Relaxed structures: Pnma PbCl2(100) on F-43m InP(110)

3 cells of PbCl2(100) on 5 of InP(110), with [011] along [1-11]; the film is strained by +2.8% and −3.1% in the plane and +0.1% along its normal. The learned potential PET-MAD placed the film on the substrate, for up to three pairs of terminations. DFT then relaxed up to 6 Å on each side of the interface, with the rest of the substrate held and the rest of the film rigid, and the same atoms of each slab alone.

The interface (60 Cl, 55 In, 55 P and 30 Pb atoms), relaxed in r2SCAN+rVV10:
200
Lattice="-8.3241 5.886 0 -4.162 -11.772 0 0 0 56" pbc="T T F"
P -6.245 -7.537 7.34
P -10.407 -1.651 7.34
P -6.245 -1.651 7.34
P -2.083 -1.651 7.34
P -6.245 4.235 7.34
In -8.327 -6.304 8.001
In -4.165 -6.304 8.001
In -8.327 -0.418 8.001
In -4.165 -0.418 8.001
In -8.327 5.468 8.001
In -6.24 -8.842 9.56
In -10.403 -2.956 9.56
In -6.24 -2.956 9.56
In -2.079 -2.956 9.56
In -6.24 2.93 9.56
P -4.16 -10.306 9.66
P -8.322 -4.42 9.66
P -4.16 -4.42 9.66
P -8.322 1.466 9.66
P -4.16 1.466 9.66
P -6.242 -7.389 11.694
P -10.404 -1.503 11.694
P -6.242 -1.503 11.694
P -2.08 -1.503 11.694
P -6.242 4.383 11.694
In -8.322 -5.907 11.754
In -4.16 -5.907 11.754
In -8.322 -0.021 11.754
In -4.16 -0.021 11.754
In -8.322 5.865 11.754
P -4.162 -10.3 13.8
In -6.243 -8.829 13.8
P -8.324 -4.414 13.8
P -4.162 -4.415 13.8
In -10.405 -2.943 13.8
In -6.243 -2.943 13.8
In -2.081 -2.943 13.8
P -8.324 1.471 13.8
P -4.162 1.471 13.8
In -6.243 2.943 13.8
P -6.243 -7.357 15.881
In -8.324 -5.886 15.881
In -4.162 -5.886 15.881
P -10.405 -1.472 15.881
P -6.243 -1.472 15.881
P -2.081 -1.472 15.881
In -8.324 0 15.881
In -4.162 0 15.881
In 0 0 15.881
P -6.243 4.414 15.881
P -4.162 -10.3 17.962
In -6.243 -8.829 17.962
P -8.324 -4.414 17.962
P -4.162 -4.415 17.962
In -10.405 -2.943 17.962
In -6.243 -2.943 17.962
In -2.081 -2.943 17.962
P -8.324 1.471 17.962
P -4.162 1.471 17.962
In -6.243 2.943 17.962
P -6.243 -7.357 20.043
In -8.324 -5.886 20.043
In -4.162 -5.886 20.043
P -10.405 -1.472 20.043
P -6.243 -1.472 20.043
P -2.081 -1.472 20.043
In -8.324 0 20.043
In -4.162 0 20.043
In 0 0 20.043
P -6.243 4.414 20.043
P -4.162 -10.3 22.125
In -6.243 -8.829 22.125
P -8.324 -4.414 22.125
P -4.162 -4.415 22.125
In -10.405 -2.943 22.125
In -6.243 -2.943 22.125
In -2.081 -2.943 22.125
P -8.324 1.471 22.125
P -4.162 1.471 22.125
In -6.243 2.943 22.125
In -8.317 -5.937 24.143
P -6.235 -7.402 24.246
In -4.164 -5.917 24.151
P -10.407 -1.504 24.245
P -6.237 -1.491 24.242
P -2.093 -1.495 24.245
In -8.325 -0.026 24.166
In -4.164 -0.007 24.191
In -8.33 5.863 24.177
P -6.244 4.38 24.255
P -4.172 -4.455 26.216
P -8.315 -4.399 26.155
P -8.333 1.539 26.182
P -4.186 -10.324 26.251
P -4.146 1.48 26.278
In -6.251 -8.813 26.416
In -10.41 -2.991 26.361
In -6.233 -2.963 26.364
In -2.127 -2.942 26.383
In -6.218 2.949 26.415
In -4.237 -6.237 28.017
In -8.3 -0.166 27.999
In -8.24 -6.023 28.051
In -4.148 -0.205 28.143
In -8.332 5.622 28.12
P -10.328 -7.37 28.549
P -10.377 -1.544 28.482
P -6.241 -1.529 28.496
P -6.309 -7.529 28.639
P -2.093 -1.624 28.597
Cl -7.985 -4 29.728
Cl -4.31 -4.504 29.819
Cl -4.095 -10.199 29.885
Cl -7.998 1.619 29.925
Cl -4.457 1.007 30.483
Pb -10.357 -2.783 31.083
Pb -2.1 -3.292 31.172
Pb -6.649 -0.914 31.416
Pb -6.054 3.646 31.36
Pb -6.377 -5.545 31.639
Cl -8.621 4.597 32.015
Pb -6.029 -10.44 32.089
Cl -9.748 -0.188 32.101
Cl -4.487 -7.602 32.169
Cl -9.269 -5.629 32.222
Cl -5.004 -2.982 32.404
Cl -7.53 -8.447 33.312
Cl -6.941 1.26 33.346
Cl -8.026 -2.523 33.718
Cl -3.507 -0.288 33.732
Cl -3.858 -10.342 33.93
Cl -2.149 -3.521 34.406
Cl -6.255 -5.47 34.524
Cl -6.345 4.315 34.669
Pb -8.895 -0.182 35.049
Pb -4.898 1.843 35.318
Pb -4.852 -8.114 35.365
Pb -9.043 -5.06 35.45
Pb -4.881 -3.098 35.45
Pb -0.719 -1.136 35.45
Cl -10.473 -2.493 36.175
Cl -6.311 -0.531 36.175
Cl -2.149 1.431 36.175
Cl -8.036 -7.147 37.091
Cl -3.874 -5.185 37.091
Cl -8.036 2.663 37.091
Cl -11.417 -5.526 37.421
Cl -7.255 -3.564 37.421
Cl -3.093 -1.601 37.421
Cl -4.825 -8.216 38.333
Cl -8.988 -0.368 38.333
Cl -4.825 1.594 38.333
Pb -6.251 -5.65 39.059
Pb -2.089 -3.688 39.059
Pb -6.251 4.16 39.059
Pb -10.414 -2.71 39.232
Pb -6.252 -0.748 39.232
Pb -2.09 1.214 39.232
Cl -8.984 -5.272 39.963
Cl -4.822 -3.31 39.963
Cl -0.66 -1.348 39.963
Cl -7.254 -8.472 40.873
Cl -3.092 -6.509 40.873
Cl -7.254 1.338 40.873
Cl -3.878 -10.086 41.202
Cl -8.041 -2.239 41.202
Cl -3.878 -0.276 41.202
Cl -6.309 -5.436 42.116
Cl -2.147 -3.474 42.116
Cl -6.309 4.374 42.116
Pb -4.884 -8 42.845
Pb -9.046 -0.152 42.845
Pb -4.884 1.81 42.845
Pb -9.043 -5.06 43.021
Pb -4.881 -3.098 43.021
Pb -0.719 -1.136 43.021
Cl -10.466 -2.506 43.74
Cl -6.304 -0.543 43.74
Cl -2.142 1.419 43.74
Cl -8.069 -7.155 44.618
Cl -3.907 -5.193 44.618
Cl -8.069 2.655 44.618
Cl -11.413 -5.556 45.035
Cl -7.251 -3.594 45.035
Cl -3.089 -1.632 45.035
Cl -4.834 -8.187 45.987
Cl -8.996 -0.339 45.987
Cl -4.834 1.623 45.987
Pb -6.219 -5.753 46.516
Pb -2.057 -3.791 46.516
Pb -6.219 4.057 46.516
Pb -10.178 -3.171 46.986
Pb -6.016 -1.209 46.986
Pb -1.854 0.753 46.986
Cl -8.859 -5.648 47.807
Cl -4.697 -3.686 47.807
Cl -8.859 4.162 47.807
Cl -3.84 -10.092 48.626
Cl -8.002 -2.244 48.626
Cl -3.84 -0.282 48.626

The strained slab of Pnma PbCl2(100) alone (60 Cl and 30 Pb atoms), relaxed in r2SCAN+rVV10:
90
Lattice="-8.3241 5.886 0 -4.162 -11.772 0 0 0 32" pbc="T T F"
Cl -7.829 -7.089 6.581
Cl -3.666 -5.128 6.582
Cl -7.829 2.721 6.58
Cl -4.612 -8.562 7.373
Cl -8.775 -0.715 7.374
Cl -4.612 1.248 7.374
Pb -5.637 -5.979 8.202
Pb -1.474 -4.017 8.202
Pb -5.637 3.831 8.202
Pb -10.355 -2.741 8.705
Pb -6.193 -0.777 8.706
Pb -2.03 1.185 8.706
Cl -9.026 -5.223 9.196
Cl -4.863 -3.26 9.195
Cl -0.702 -1.298 9.196
Cl -7.329 -8.457 10.148
Cl -3.166 -6.497 10.147
Cl -7.328 1.353 10.148
Cl -3.919 -10.046 10.578
Cl -8.082 -2.197 10.577
Cl -3.92 -0.234 10.578
Cl -6.313 -5.43 11.411
Cl -2.15 -3.468 11.411
Cl -6.313 4.38 11.411
Pb -4.876 -7.925 12.226
Pb -9.038 -0.077 12.226
Pb -4.877 1.885 12.227
Pb -9.04 -5.061 12.3
Pb -4.878 -3.099 12.3
Pb -0.716 -1.137 12.3
Cl -10.47 -2.495 13.025
Cl -6.307 -0.533 13.025
Cl -2.146 1.429 13.025
Cl -8.033 -7.149 13.941
Cl -3.871 -5.187 13.941
Cl -8.033 2.661 13.941
Cl -11.413 -5.527 14.271
Cl -7.251 -3.565 14.271
Cl -3.089 -1.603 14.271
Cl -4.822 -8.218 15.182
Cl -8.984 -0.37 15.182
Cl -4.822 1.592 15.182
Pb -6.248 -5.651 15.909
Pb -2.086 -3.689 15.909
Pb -6.248 4.159 15.909
Pb -10.41 -2.712 16.081
Pb -6.248 -0.75 16.081
Pb -2.086 1.212 16.081
Cl -8.98 -5.274 16.812
Cl -4.818 -3.312 16.812
Cl -0.656 -1.35 16.812
Cl -7.251 -8.473 17.723
Cl -3.089 -6.511 17.723
Cl -7.251 1.337 17.723
Cl -3.875 -10.088 18.052
Cl -8.037 -2.24 18.052
Cl -3.875 -0.278 18.052
Cl -6.305 -5.438 18.965
Cl -2.143 -3.476 18.965
Cl -6.305 4.372 18.965
Pb -4.88 -8.002 19.694
Pb -9.042 -0.154 19.694
Pb -4.88 1.808 19.694
Pb -9.04 -5.061 19.871
Pb -4.878 -3.099 19.871
Pb -0.716 -1.137 19.871
Cl -10.462 -2.507 20.59
Cl -6.3 -0.545 20.59
Cl -2.138 1.417 20.59
Cl -8.066 -7.157 21.468
Cl -3.904 -5.195 21.468
Cl -8.066 2.653 21.468
Cl -11.41 -5.558 21.884
Cl -7.248 -3.596 21.884
Cl -3.086 -1.634 21.884
Cl -4.83 -8.189 22.836
Cl -8.992 -0.341 22.836
Cl -4.83 1.621 22.836
Pb -6.215 -5.755 23.365
Pb -2.053 -3.793 23.365
Pb -6.215 4.055 23.365
Pb -10.175 -3.173 23.835
Pb -6.012 -1.211 23.835
Pb -1.85 0.751 23.835
Cl -8.855 -5.65 24.657
Cl -4.693 -3.688 24.657
Cl -8.855 4.16 24.657
Cl -3.836 -10.094 25.476
Cl -7.998 -2.246 25.476
Cl -3.836 -0.284 25.476

The interface (60 Cl, 55 In, 55 P and 30 Pb atoms), relaxed in r2SCAN+rVV10:
200
Lattice="-8.3241 5.886 0 -4.162 -11.772 0 0 0 57.6" pbc="T T F"
P -6.245 -7.537 6.814
P -10.407 -1.651 6.814
P -6.245 -1.651 6.814
P -2.083 -1.651 6.814
P -6.245 4.235 6.814
In -8.327 -6.304 7.474
In -4.165 -6.304 7.474
In -8.327 -0.418 7.474
In -4.165 -0.418 7.474
In -8.327 5.468 7.474
In -6.24 -8.842 9.034
In -10.403 -2.956 9.034
In -6.24 -2.956 9.034
In -2.079 -2.956 9.034
In -6.24 2.93 9.034
P -4.16 -10.306 9.134
P -8.322 -4.42 9.134
P -4.16 -4.42 9.134
P -8.322 1.466 9.134
P -4.16 1.466 9.134
P -6.242 -7.389 11.168
In -8.322 -5.907 11.228
In -4.16 -5.907 11.228
P -10.404 -1.503 11.168
P -6.242 -1.503 11.168
P -2.08 -1.503 11.168
In -8.322 -0.021 11.228
In -4.16 -0.021 11.228
P -6.242 4.383 11.168
In -8.322 5.865 11.228
P -4.162 -10.3 13.274
In -6.243 -8.829 13.274
P -8.324 -4.414 13.274
P -4.162 -4.415 13.274
In -10.405 -2.943 13.274
In -6.243 -2.943 13.274
In -2.081 -2.943 13.274
P -8.324 1.471 13.274
P -4.162 1.471 13.274
In -6.243 2.943 13.274
P -6.243 -7.357 15.355
In -8.324 -5.886 15.355
In -4.162 -5.886 15.355
P -10.405 -1.472 15.355
P -6.243 -1.472 15.355
P -2.081 -1.472 15.355
In -8.324 0 15.355
In -4.162 0 15.355
In 0 0 15.355
P -6.243 4.414 15.355
P -4.162 -10.3 17.436
In -6.243 -8.829 17.436
P -8.324 -4.414 17.436
P -4.162 -4.415 17.436
In -10.405 -2.943 17.436
In -6.243 -2.943 17.436
In -2.081 -2.943 17.436
P -8.324 1.471 17.436
P -4.162 1.471 17.436
In -6.243 2.943 17.436
P -6.243 -7.357 19.517
In -8.324 -5.886 19.517
In -4.162 -5.886 19.517
P -10.405 -1.472 19.517
P -6.243 -1.472 19.517
P -2.081 -1.472 19.517
In -8.324 0 19.517
In -4.162 0 19.517
In 0 0 19.517
P -6.243 4.414 19.517
P -4.162 -10.3 21.598
In -6.243 -8.829 21.598
P -8.324 -4.414 21.598
P -4.162 -4.415 21.598
In -10.405 -2.943 21.598
In -6.243 -2.943 21.598
In -2.081 -2.943 21.598
P -8.324 1.471 21.598
P -4.162 1.471 21.598
In -6.243 2.943 21.598
In -8.337 -5.915 23.644
In -0.016 -0.043 23.626
P -6.244 -7.377 23.71
In -4.16 -5.902 23.658
P -10.398 -1.487 23.705
P -6.24 -1.493 23.703
P -2.096 -1.52 23.73
In -8.318 -0.003 23.668
In -4.155 -0.012 23.658
P -6.251 4.379 23.71
P -4.191 -10.306 25.665
P -8.335 -4.422 25.74
P -8.325 1.495 25.735
P -4.183 1.489 25.717
P -4.134 -4.43 25.772
In -10.432 -2.983 25.794
In -6.235 -2.985 25.795
In -6.26 -8.825 25.854
In -2.067 -2.912 25.923
In -6.253 2.978 25.89
In -8.37 -6.306 27.408
In -4.284 -6.28 27.473
In -4.127 -0.257 27.532
In -8.308 5.614 27.492
In -8.264 -0.205 27.58
P -10.401 -1.554 27.939
P -6.226 -1.657 27.956
P -6.318 -7.554 28.108
P -2.065 -1.588 28.113
P -6.274 4.261 28.111
Cl -4.258 -10.028 29.274
Cl -4.218 1.28 29.659
Cl -8.252 0.942 29.818
Pb -10.183 -3.133 30.274
Pb -6.199 -0.657 30.779
Pb -1.886 0.356 30.99
Cl -3.134 -7.299 31.776
Cl -6.763 -9.14 32.316
Cl -7.892 -2.389 32.302
Cl -11.902 -4.965 32.662
Cl -3.753 -0.899 32.736
Cl -6.866 1.188 32.772
Cl -5.886 -5.751 33.349
Cl -9.864 -7.661 33.443
Cl -1.805 -3.872 33.36
Pb -4.498 -8.536 34.068
Pb -8.648 -0.445 34.35
Pb -4.511 1.457 34.358
Pb -8.413 -5.446 34.473
Pb -4.29 -3.525 34.508
Pb -8.341 4.37 34.46
Cl -10.078 -2.917 35.072
Cl -5.978 -0.997 35.242
Cl -1.701 0.891 35.217
Cl -7.596 -7.574 36.097
Cl -3.428 -5.632 36.11
Cl -7.59 2.212 36.123
Cl -11.005 -5.992 36.45
Cl -6.843 -4.03 36.45
Cl -2.681 -2.068 36.45
Cl -4.414 -8.683 37.362
Cl -8.576 -0.835 37.362
Cl -4.414 1.127 37.362
Pb -5.84 -6.116 38.089
Pb -1.678 -4.154 38.089
Pb -5.84 3.694 38.089
Pb -10.002 -3.177 38.261
Pb -5.84 -1.215 38.261
Pb -1.678 0.747 38.261
Cl -8.572 -5.739 38.992
Cl -4.41 -3.777 38.992
Cl -8.572 4.071 38.992
Cl -6.843 -8.938 39.903
Cl -2.681 -6.976 39.903
Cl -6.843 0.872 39.903
Cl -11.791 -4.667 40.231
Cl -7.629 -2.705 40.231
Cl -3.467 -0.743 40.231
Cl -5.897 -5.903 41.145
Cl -1.735 -3.941 41.145
Cl -5.897 3.907 41.145
Pb -4.472 -8.467 41.874
Pb -8.634 -0.619 41.874
Pb -4.472 1.343 41.874
Pb -8.632 -5.526 42.05
Pb -4.47 -3.565 42.05
Pb -8.632 4.284 42.05
Cl -10.062 -2.96 42.775
Cl -5.9 -0.998 42.775
Cl -1.737 0.964 42.775
Cl -7.625 -7.614 43.691
Cl -3.463 -5.652 43.691
Cl -7.625 2.196 43.691
Cl -11.005 -5.992 44.021
Cl -6.843 -4.03 44.021
Cl -2.681 -2.068 44.021
Cl -4.388 -8.671 44.93
Cl -8.55 -0.823 44.93
Cl -4.388 1.139 44.93
Pb -6.029 -6.144 45.658
Pb -1.867 -4.182 45.658
Pb -6.029 3.666 45.658
Pb -9.971 -3.169 45.888
Pb -5.809 -1.207 45.888
Pb -1.647 0.755 45.888
Cl -8.616 -5.819 46.725
Cl -4.454 -3.857 46.725
Cl -8.616 3.99 46.725
Cl -6.804 -8.787 47.431
Cl -2.642 -6.825 47.431
Cl -6.804 1.022 47.431
Cl -11.817 -4.571 47.845
Cl -7.655 -2.609 47.845
Cl -3.492 -0.647 47.845
Pb -4.402 -8.525 49.393
Pb -8.565 -0.677 49.393
Pb -4.402 1.285 49.393
Cl -6.092 -10.311 50.709
Cl -10.254 -2.463 50.709
Cl -6.092 -0.501 50.709

The strained slab of Pnma PbCl2(100) alone (60 Cl and 30 Pb atoms), relaxed in r2SCAN+rVV10:
90
Lattice="-8.3241 5.886 0 -4.162 -11.772 0 0 0 34.56" pbc="T T F"
Cl -4.212 -9.151 6.641
Cl -8.372 -1.306 6.642
Cl -4.212 0.658 6.64
Pb -10.037 -3.086 7.954
Pb -5.873 -1.124 7.954
Pb -1.712 0.839 7.952
Cl -6.811 -9.023 9.511
Cl -2.65 -7.061 9.512
Cl -6.812 0.786 9.512
Cl -11.831 -4.807 9.911
Cl -7.668 -2.847 9.914
Cl -3.505 -0.884 9.911
Cl -5.826 -5.803 10.605
Cl -1.664 -3.841 10.605
Cl -5.829 4.009 10.603
Pb -4.51 -8.468 11.467
Pb -8.671 -0.621 11.465
Pb -4.509 1.342 11.465
Pb -8.392 -5.473 11.676
Pb -4.23 -3.51 11.675
Pb -8.393 4.339 11.675
Cl -10.083 -2.973 12.419
Cl -5.918 -1.009 12.419
Cl -1.756 0.952 12.419
Cl -7.575 -7.593 13.308
Cl -3.413 -5.63 13.307
Cl -7.577 2.218 13.306
Cl -10.995 -5.997 13.661
Cl -6.833 -4.035 13.661
Cl -2.671 -2.073 13.661
Cl -4.404 -8.687 14.573
Cl -8.566 -0.839 14.573
Cl -4.404 1.123 14.573
Pb -5.83 -6.121 15.3
Pb -1.667 -4.159 15.3
Pb -5.83 3.689 15.3
Pb -9.992 -3.182 15.472
Pb -5.83 -1.22 15.472
Pb -1.668 0.743 15.472
Cl -8.562 -5.743 16.203
Cl -4.4 -3.781 16.203
Cl -8.562 4.067 16.203
Cl -6.833 -8.943 17.114
Cl -2.671 -6.981 17.114
Cl -6.833 0.867 17.114
Cl -11.781 -4.672 17.442
Cl -7.619 -2.71 17.442
Cl -3.457 -0.748 17.442
Cl -5.887 -5.907 18.356
Cl -1.725 -3.945 18.356
Cl -5.887 3.902 18.356
Pb -4.462 -8.471 19.085
Pb -8.624 -0.623 19.085
Pb -4.462 1.339 19.085
Pb -8.622 -5.531 19.261
Pb -4.46 -3.569 19.261
Pb -8.622 4.279 19.261
Cl -10.051 -2.964 19.986
Cl -5.889 -1.002 19.986
Cl -1.727 0.96 19.986
Cl -7.615 -7.618 20.902
Cl -3.453 -5.656 20.902
Cl -7.615 2.192 20.902
Cl -10.995 -5.997 21.232
Cl -6.833 -4.035 21.232
Cl -2.671 -2.073 21.232
Cl -4.378 -8.675 22.141
Cl -8.54 -0.827 22.141
Cl -4.378 1.135 22.141
Pb -6.019 -6.148 22.869
Pb -1.857 -4.186 22.869
Pb -6.019 3.662 22.869
Pb -9.96 -3.173 23.1
Pb -5.799 -1.211 23.1
Pb -1.636 0.751 23.1
Cl -8.606 -5.824 23.936
Cl -4.444 -3.862 23.936
Cl -8.606 3.986 23.936
Cl -6.794 -8.792 24.643
Cl -2.632 -6.83 24.643
Cl -6.794 1.018 24.643
Cl -11.806 -4.575 25.056
Cl -7.644 -2.613 25.056
Cl -3.482 -0.651 25.056
Pb -4.392 -8.529 26.604
Pb -8.554 -0.681 26.604
Pb -4.392 1.281 26.604
Cl -6.082 -10.316 27.92
Cl -10.244 -2.468 27.92
Cl -6.082 -0.506 27.92
